Relaxed structures: Au(111) on Sc2O3(110) (bixbyite structure)

The metal film is strained to fit the substrate, and the learned potential PET-MAD placed it. DFT then relaxed the substrate's upper half and the film's two nearest planes, with the rest of the film rigid.

The substrate's slab alone (96 O and 64 Sc atoms), relaxed in r2SCAN+rVV10:
160
Lattice="8.4983 0 0 2.8328 16.0246 0 0 0 33.0472" pbc="T T F"
O 5.356 1.201 5.5
O 4.779 6.732 5.508
O 2.523 9.213 5.5
O 10.444 14.744 5.508
Sc 1.056 5.086 5.617
O 8.932 7.026 5.58
Sc 6.721 13.098 5.617
O 6.099 15.039 5.58
O 2.112 3.327 5.669
O 7.778 11.339 5.669
Sc 4.031 2.662 5.793
O 7.66 4.728 5.83
Sc 6.845 6.725 5.796
Sc 9.697 10.675 5.793
O 4.827 12.741 5.83
Sc 4.013 14.737 5.796
O 0.856 0.672 5.874
O 6.522 8.684 5.874
Sc 7.277 0.722 5.96
Sc 4.444 8.734 5.96
O 4.845 3.979 7
Sc 1.595 7.855 7.01
O 10.511 11.991 7
Sc 7.261 15.867 7.01
Sc 1.361 2.012 7.245
O 2.139 5.746 7.156
Sc 7.027 10.024 7.245
O 7.804 13.758 7.156
O 7.809 2.316 7.304
Sc 4.238 5.977 7.326
O 4.976 10.328 7.304
Sc 9.903 13.989 7.326
O 3.474 1.665 7.42
O 9.14 9.677 7.42
Sc 6.873 4.112 7.621
Sc 4.04 12.124 7.621
O 6.303 6.198 7.683
O 3.655 7.965 7.674
O 3.47 14.211 7.683
O 9.321 15.977 7.674
O 0.818 0.731 8.933
Sc 4.021 3.147 8.887
O 9.319 7.304 8.915
O 6.483 8.743 8.933
Sc 9.687 11.159 8.887
O 6.487 15.316 8.915
O 1.894 3.238 8.996
O 7.559 11.25 8.996
Sc 7.296 1.279 9.107
Sc 1.614 5.287 9.134
Sc 4.463 9.291 9.107
Sc 7.28 13.3 9.134
O 8.089 4.862 9.195
O 5.256 12.874 9.195
O 6.062 3.002 9.269
O 3.776 5.174 9.267
O 3.229 11.015 9.269
O 9.441 13.187 9.267
Sc 7.292 6.878 9.362
Sc 4.459 14.89 9.362
O 6.336 0.096 10.507
O 3.503 8.108 10.507
Sc 1.61 1.864 10.559
O 3.761 2.042 10.587
Sc 7.275 9.876 10.559
O 9.427 10.054 10.587
Sc 7.076 4.009 10.836
O 6.078 5.863 10.77
Sc 1.416 8.01 10.808
Sc 4.243 12.021 10.836
O 3.245 13.876 10.77
Sc 7.081 16.023 10.808
O 8.086 2.149 10.91
O 5.253 10.161 10.91
O 1.897 5.97 11.083
Sc 4.046 6.153 11.085
O 7.563 13.982 11.083
Sc 9.712 14.165 11.085
O 7.829 7.912 11.157
O 4.996 15.925 11.157
Sc 6.876 1.147 12.319
Sc 4.043 9.16 12.319
O 1.894 2.821 12.402
O 8.089 4.99 12.41
O 7.56 10.833 12.402
O 5.256 13.002 12.41
O 6.07 3.14 12.473
O 3.237 11.152 12.473
Sc 4.039 2.721 12.59
Sc 6.878 6.715 12.57
Sc 9.705 10.733 12.59
Sc 4.045 14.728 12.57
O 4.844 0.722 12.72
O 3.76 4.774 12.662
O 4.843 7.283 12.732
O 2.011 8.734 12.72
O 9.425 12.787 12.662
O 10.509 15.296 12.732
Sc 1.614 4.873 12.848
Sc 7.28 12.886 12.848
O 7.821 1.776 14.045
O 7.697 7.995 13.977
O 4.988 9.788 14.045
O 4.864 16.008 13.977
Sc 7.284 3.85 14.051
Sc 4.451 11.862 14.051
Sc 1.414 2.002 14.259
Sc 4.239 6.008 14.293
O 2.166 6.34 14.259
Sc 7.079 10.014 14.259
Sc 9.905 14.021 14.293
O 7.831 14.352 14.259
O 6.326 5.66 14.366
O 3.494 13.672 14.366
Sc 4.029 0.152 14.513
Sc 9.694 8.164 14.513
O 3.49 2.231 14.574
O 9.155 10.243 14.574
O 0.822 4.009 14.651
O 6.487 12.021 14.651
Sc 6.846 7.106 15.805
Sc 4.013 15.118 15.805
O 6.454 3.248 15.867
O 3.641 4.715 15.919
O 4.737 7.242 15.9
O 3.621 11.261 15.867
O 9.307 12.728 15.919
O 10.403 15.254 15.9
O 0.93 1.198 16.133
Sc 7.281 1.267 16.063
Sc 1.636 5.294 16.142
O 6.595 9.211 16.133
Sc 4.449 9.279 16.063
Sc 7.302 13.306 16.142
O 5.215 0.88 16.156
O 8.916 7.011 16.218
O 2.382 8.893 16.156
O 6.083 15.023 16.218
Sc 4.385 2.84 16.459
Sc 10.05 10.852 16.459
O 9.204 4.085 17.477
Sc 4.487 5.781 17.463
O 6.58 5.99 17.46
O 6.372 12.097 17.477
Sc 10.152 13.793 17.463
O 3.748 14.003 17.46
Sc 7.033 3.984 17.646
Sc 9.903 7.987 17.61
Sc 4.2 11.997 17.646
Sc 7.07 15.999 17.61
O 3.154 1.708 17.816
Sc 1.152 2.216 17.805
O 2.604 6.429 17.837
O 8.82 9.72 17.816
Sc 6.817 10.229 17.805
O 8.27 14.441 17.837
O 7.653 1.958 17.983
O 4.82 9.97 17.983
O 5.056 3.922 18.064
O 2.224 11.934 18.064

The strained film alone (72 Au atoms), relaxed in r2SCAN+rVV10:
72
Lattice="8.4983 0 0 2.8328 16.0246 0 0 0 33.0472" pbc="T T F"
Au 0.289 1.248 20.448
Au 3.122 1.248 20.448
Au 5.955 1.248 20.448
Au 1.706 3.919 20.448
Au 4.539 3.919 20.448
Au 7.371 3.919 20.448
Au 3.122 6.59 20.448
Au 5.955 6.59 20.448
Au 8.788 6.59 20.448
Au 1.706 9.261 20.448
Au 4.539 9.261 20.448
Au 7.371 9.261 20.448
Au 3.122 11.931 20.448
Au 5.955 11.931 20.448
Au 8.788 11.931 20.448
Au 4.539 14.602 20.448
Au 7.371 14.602 20.448
Au 10.204 14.602 20.448
Au 1.71 2.228 22.758
Au 4.543 2.228 22.758
Au 7.376 2.228 22.758
Au 3.127 4.898 22.758
Au 5.96 4.898 22.758
Au 8.792 4.898 22.758
Au 1.71 7.569 22.758
Au 4.543 7.569 22.758
Au 7.376 7.569 22.758
Au 3.127 10.24 22.758
Au 5.96 10.24 22.758
Au 8.792 10.24 22.758
Au 4.543 12.911 22.758
Au 7.376 12.911 22.758
Au 10.209 12.911 22.758
Au 3.127 15.581 22.758
Au 5.96 15.581 22.758
Au 8.792 15.581 22.758
Au 1.716 0.538 25.032
Au 4.549 0.538 25.032
Au 7.382 0.538 25.032
Au 3.132 3.209 25.032
Au 5.965 3.209 25.032
Au 8.798 3.209 25.032
Au 1.716 5.88 25.032
Au 4.549 5.88 25.032
Au 7.382 5.88 25.032
Au 3.132 8.55 25.032
Au 5.965 8.55 25.032
Au 8.798 8.55 25.032
Au 4.549 11.221 25.032
Au 7.382 11.221 25.032
Au 10.214 11.221 25.032
Au 3.132 13.892 25.032
Au 5.965 13.892 25.032
Au 8.798 13.892 25.032
Au 0.3 1.428 27.399
Au 3.132 1.428 27.399
Au 5.965 1.428 27.399
Au 1.716 4.099 27.399
Au 4.549 4.099 27.399
Au 7.382 4.099 27.399
Au 3.132 6.77 27.399
Au 5.965 6.77 27.399
Au 8.798 6.77 27.399
Au 1.716 9.441 27.399
Au 4.549 9.441 27.399
Au 7.382 9.441 27.399
Au 3.132 12.111 27.399
Au 5.965 12.111 27.399
Au 8.798 12.111 27.399
Au 4.549 14.782 27.399
Au 7.382 14.782 27.399
Au 10.214 14.782 27.399
